Relaxed structures from a DFT study of one Sb atom on free-standing monolayer 1T-HfSe2 with one Se vacancy in the upper face

They can include metastable forms and reference structures, such as a clean host or a free molecule. Learned potentials proposed many of the starting structures, and made any amorphous part.

A slab (Hf16SbSe31, net moment 1 μB), relaxed in r2SCAN+rVV10:
48
Lattice="15.019 0 0 -7.5095 13.0068 0 0 0 17" pbc="T T F"
Se -0.001 2.154 6.748
Se -5.625 11.916 6.736
Se -1.877 11.926 6.735
Se 1.871 11.925 6.736
Se 5.622 11.923 6.74
Se 3.772 2.198 6.76
Se 7.51 2.177 6.751
Se 11.244 2.199 6.756
Se -1.888 5.414 6.755
Se 1.882 5.416 6.76
Se 5.624 5.434 6.781
Se 9.38 5.437 6.776
Se -3.759 8.653 6.76
Se 0 8.675 6.753
Se 3.761 8.654 6.765
Se 7.507 8.668 6.775
Hf 1.861 1.067 8.283
Hf 5.623 1.069 8.307
Hf 9.376 1.076 8.306
Hf 13.137 1.064 8.289
Hf 3.753 4.307 8.339
Hf 7.512 4.33 8.321
Hf 11.275 4.303 8.33
Hf -0.002 4.354 8.295
Hf -1.889 7.59 8.308
Hf 1.877 7.584 8.31
Hf 5.617 7.583 8.348
Hf 9.398 7.575 8.344
Hf 0.002 10.831 8.302
Hf 7.515 10.834 8.272
Hf -3.743 10.852 8.304
Hf 3.741 10.851 8.302
Se 3.728 12.99 9.849
Se 7.51 0.011 9.86
Se 1.85 3.234 9.873
Se 9.384 3.25 9.875
Se -1.866 3.251 9.874
Se 5.627 3.25 9.878
Se -3.746 6.518 9.886
Se 0 6.492 9.862
Se 3.743 6.518 9.891
Se 7.51 6.502 9.886
Se -5.643 9.793 9.862
Se -1.871 9.755 9.861
Se 1.867 9.76 9.862
Se 5.641 9.799 9.865
Se -3.725 12.986 9.851
Sb 0.001 0.071 10.265

A slab (Hf16SbSe31, net moment 1 μB), relaxed in r2SCAN+rVV10:
48
Lattice="15.019 0 0 -7.5095 13.0068 0 0 0 17" pbc="T T F"
Se -0.005 2.16 6.742
Se 11.215 2.196 6.749
Se -1.88 5.414 6.738
Se -3.758 8.651 6.748
Se -5.612 11.908 6.734
Se 1.881 11.927 6.742
Se 5.638 11.933 6.746
Se 3.752 2.19 6.775
Se 7.491 2.166 6.766
Se 1.891 5.425 6.771
Se 5.62 5.423 6.79
Se 9.371 5.435 6.763
Se -0.007 8.677 6.756
Se 3.761 8.656 6.771
Se 7.488 8.662 6.773
Se -1.864 11.936 6.751
Hf 1.879 1.081 8.275
Hf 5.663 1.06 8.333
Hf 9.41 1.095 8.318
Hf 13.161 1.072 8.281
Hf 7.506 4.34 8.328
Hf 11.276 4.306 8.313
Hf -0.028 4.356 8.298
Hf -1.875 7.599 8.305
Hf 1.896 7.573 8.318
Hf 9.422 7.565 8.329
Hf -3.763 10.844 8.307
Hf -0.004 10.826 8.307
Hf 7.523 10.836 8.28
Hf 3.725 10.855 8.298
Hf 3.754 4.318 8.353
Hf 5.646 7.607 8.352
Se 7.5 0.003 9.88
Se 1.844 3.206 9.876
Se 9.392 3.248 9.877
Se -1.876 3.29 9.86
Se 5.63 3.256 9.888
Se -3.761 6.512 9.876
Se -0.008 6.494 9.863
Se 3.732 6.517 9.901
Se 7.508 6.5 9.887
Se -1.863 9.745 9.865
Se -5.618 9.77 9.851
Se 1.881 9.769 9.865
Se 5.653 9.801 9.878
Se -3.764 12.986 9.853
Se 3.736 12.987 9.86
Sb 14.947 0.043 10.266

A slab (Hf16SbSe31, net moment 1 μB), relaxed in r2SCAN+rVV10:
48
Lattice="15.019 0 0 -7.5095 13.0068 0 0 0 17" pbc="T T F"
Sb 13.764 0.727 6.034
Se 3.953 2.25 7.614
Se 10.876 2.39 7.552
Se 7.537 8.46 7.615
Se -1.935 5.436 7.706
Se 1.874 5.422 7.713
Se -3.77 8.652 7.741
Se -0.022 8.684 7.703
Se 3.752 8.674 7.715
Se -1.868 11.946 7.741
Se 1.834 11.964 7.707
Se 0.148 2.043 7.782
Se 7.467 2.229 7.786
Se 5.632 5.42 7.798
Se 9.312 5.426 7.785
Se -5.629 11.922 7.772
Se 5.813 11.86 7.782
Hf 12.758 1.306 8.807
Hf 2.312 1.135 9.092
Hf 7.682 10.439 9.092
Hf 1.868 7.592 9.233
Hf -0.065 4.495 9.259
Hf -1.902 7.613 9.269
Hf -3.692 10.803 9.304
Hf -0.035 10.848 9.271
Hf 3.583 10.815 9.261
Hf 5.75 1.082 9.387
Hf 9.287 1.119 9.353
Hf 3.766 4.394 9.351
Hf 7.477 4.355 9.445
Hf 11.183 4.405 9.351
Hf 5.587 7.548 9.353
Hf 9.447 7.487 9.387
Se 11.384 0.065 10.655
Se 1.782 3.12 10.678
Se 13.145 3.117 10.654
Se 5.699 9.905 10.679
Se 5.587 3.257 10.941
Se 9.372 3.261 10.944
Se -0.002 6.495 10.861
Se 3.717 6.524 10.925
Se 7.482 6.54 10.941
Se -1.846 9.736 10.865
Se -5.62 9.765 10.871
Se 1.884 9.76 10.862
Se -3.757 12.991 10.871
Se -3.72 6.501 10.966
Se 0.02 12.978 10.966

A slab (Hf16SbSe31, net moment 1 μB), relaxed in r2SCAN+rVV10:
48
Lattice="15.019 0 0 -7.5095 13.0068 0 0 0 17" pbc="T T F"
Sb 13.098 0.331 5.89
Se 10.87 2.415 7.604
Se 0.122 2.186 7.786
Se 3.922 2.301 7.763
Se -1.905 5.459 7.842
Se 7.523 8.47 7.773
Se 1.823 11.94 7.834
Se 7.441 2.231 7.922
Se 1.907 5.446 7.873
Se 9.314 5.446 7.912
Se 3.73 8.646 7.896
Se -3.779 8.679 7.913
Se -0.02 8.685 7.854
Se 5.695 11.718 7.859
Se -1.908 11.968 7.891
Se 5.637 5.438 7.953
Se -5.709 11.975 7.957
Hf 12.815 1.251 8.738
Hf 2.159 1.296 9.186
Hf 7.629 10.456 9.248
Hf 9.297 1.112 9.432
Hf -0.031 4.34 9.369
Hf 11.229 4.378 9.437
Hf -1.893 7.582 9.417
Hf 1.823 7.566 9.427
Hf -3.739 10.846 9.446
Hf 3.569 10.796 9.415
Hf -0.066 10.857 9.409
Hf 5.693 1.112 9.533
Hf 3.767 4.443 9.522
Hf 9.444 7.488 9.526
Hf 5.574 7.561 9.507
Hf 7.496 4.358 9.572
Se 11.423 0.101 10.688
Se 13.124 3.048 10.714
Se 3.657 0.055 10.942
Se 1.828 3.19 10.937
Se 5.669 9.913 10.862
Se 9.397 3.243 11.035
Se -0.022 6.467 10.976
Se -1.893 9.761 10.998
Se 1.836 9.776 11.012
Se 9.366 9.768 11.002
Se 7.52 0.001 11.072
Se 5.601 3.275 11.082
Se -3.735 6.48 11.085
Se 3.715 6.55 11.11
Se 7.482 6.53 11.074

A slab (Hf16SbSe31, net moment 1 μB), relaxed in r2SCAN+rVV10:
48
Lattice="15.019 0 0 -7.5095 13.0068 0 0 0 17" pbc="T T F"
Sb 14.968 0.007 5.304
Se 3.92 2.265 8.335
Se 11.097 2.265 8.335
Se 7.508 8.48 8.335
Se -0.002 2.09 8.548
Se 7.509 2.191 8.523
Se -1.889 5.423 8.497
Se 1.887 5.423 8.497
Se 5.65 5.409 8.524
Se 9.366 5.409 8.523
Se -3.759 8.662 8.497
Se -0.001 8.672 8.464
Se 3.757 8.662 8.497
Se -1.871 11.932 8.497
Se 1.869 11.932 8.497
Se -5.702 11.963 8.546
Se 5.7 11.964 8.549
Hf 2.174 1.257 9.784
Hf 12.843 1.257 9.786
Hf 7.509 10.496 9.785
Hf -0.001 4.354 10.029
Hf -1.87 7.593 10.038
Hf 1.868 7.593 10.038
Hf -3.741 10.832 10.028
Hf -0.001 10.83 10.038
Hf 3.739 10.832 10.03
Hf 5.709 1.075 10.094
Hf 9.308 1.075 10.094
Hf 7.508 4.337 10.145
Hf 3.784 4.409 10.094
Hf 11.233 4.409 10.095
Hf 5.584 7.526 10.094
Hf 9.433 7.526 10.094
Se 3.682 0.037 11.537
Se 11.334 0.037 11.538
Se 1.872 3.173 11.537
Se 13.145 3.174 11.538
Se 5.699 9.799 11.537
Se 9.319 9.8 11.537
Se 5.622 3.247 11.644
Se 9.394 3.248 11.645
Se -0.001 6.487 11.604
Se 7.509 6.515 11.645
Se -1.894 9.765 11.604
Se 1.892 9.765 11.604
Se -3.741 6.514 11.696
Se 3.738 6.513 11.696
Se -0.001 12.99 11.695

A slab (Hf16SbSe31, net moment 1 μB), relaxed in r2SCAN+rVV10:
48
Lattice="15.019 0 0 -7.5095 13.0068 0 0 0 17" pbc="T T F"
Se -0.044 3.753 5.987
Sb 0.013 1.429 6.959
Se 4.052 2.266 7.477
Se 10.966 2.269 7.467
Se -2.138 5.645 7.602
Se 2.13 5.631 7.598
Se 7.509 8.43 7.735
Se 7.507 2.188 7.808
Se 5.716 5.433 7.816
Se 9.299 5.436 7.816
Se -0.003 8.687 7.798
Se -5.677 11.737 7.798
Se 5.673 11.729 7.787
Se -1.88 11.87 7.827
Se 1.875 11.87 7.821
Se -3.807 8.648 7.858
Se 3.803 8.642 7.851
Hf -0.005 4.271 8.482
Hf 2.244 1.182 8.778
Hf 12.778 1.18 8.759
Hf 3.774 4.382 9.248
Hf 11.241 4.383 9.244
Hf 7.507 10.46 9.153
Hf 9.299 1.039 9.343
Hf 5.721 1.038 9.35
Hf -1.853 7.556 9.374
Hf 1.85 7.555 9.364
Hf -3.758 10.788 9.409
Hf 0 10.792 9.37
Hf 3.757 10.789 9.4
Hf 7.508 4.322 9.475
Hf 5.579 7.508 9.467
Hf 9.437 7.51 9.471
Se -1.704 3.119 10.333
Se 1.701 3.125 10.342
Se 0 6.216 10.616
Se 3.621 0.08 10.731
Se 11.404 0.08 10.717
Se 5.555 3.225 10.887
Se 9.465 3.224 10.883
Se -1.88 9.717 10.947
Se 1.88 9.714 10.941
Se 5.695 9.763 10.935
Se 9.318 9.763 10.939
Se 3.712 6.408 10.965
Se 11.303 6.406 10.968
Se 7.507 6.462 11.013
Se 0.004 12.997 10.97

A slab (Hf16SbSe31, net moment 1 μB), relaxed in r2SCAN+rVV10:
48
Lattice="15.019 0 0 -7.5095 13.0068 0 0 0 17" pbc="T T F"
Se -1.055 3.333 6.251
Sb 0.427 1.318 6.622
Se 10.834 2.309 7.128
Se 2.037 5.453 7.299
Se 4.065 2.195 7.385
Se -2.152 5.769 7.379
Se 7.53 8.416 7.44
Se 5.708 11.73 7.382
Se 5.705 5.38 7.549
Se 3.795 8.589 7.474
Se -0.034 8.683 7.529
Se 1.842 11.875 7.491
Se 7.469 2.167 7.578
Se 9.285 5.458 7.561
Se -5.615 11.78 7.631
Se -3.812 8.694 7.664
Se -1.887 11.886 7.654
Hf 12.954 1.308 8.116
Hf -0.043 4.281 8.417
Hf 2.275 1.157 8.775
Hf 7.487 10.457 8.839
Hf 11.224 4.383 8.945
Hf 9.417 1.05 9.043
Hf 3.767 4.361 9.019
Hf 1.87 7.575 8.983
Hf 3.78 10.806 8.972
Hf 5.59 7.477 9.146
Hf 0.03 10.819 9.104
Hf 5.77 1.05 9.22
Hf 7.511 4.296 9.218
Hf 9.424 7.513 9.241
Hf -1.833 7.573 9.194
Hf -3.727 10.768 9.256
Se -1.737 3.029 10.041
Se 11.573 0.126 10.212
Se 1.716 3.17 10.247
Se 0.038 6.248 10.392
Se 9.502 3.223 10.607
Se 3.694 6.439 10.649
Se 1.954 9.693 10.587
Se 5.661 9.778 10.572
Se 3.693 0.064 10.651
Se 5.583 3.259 10.696
Se 11.296 6.38 10.716
Se 7.472 6.472 10.749
Se -1.83 9.734 10.748
Se 9.268 9.774 10.69
Se 0.126 12.981 10.717
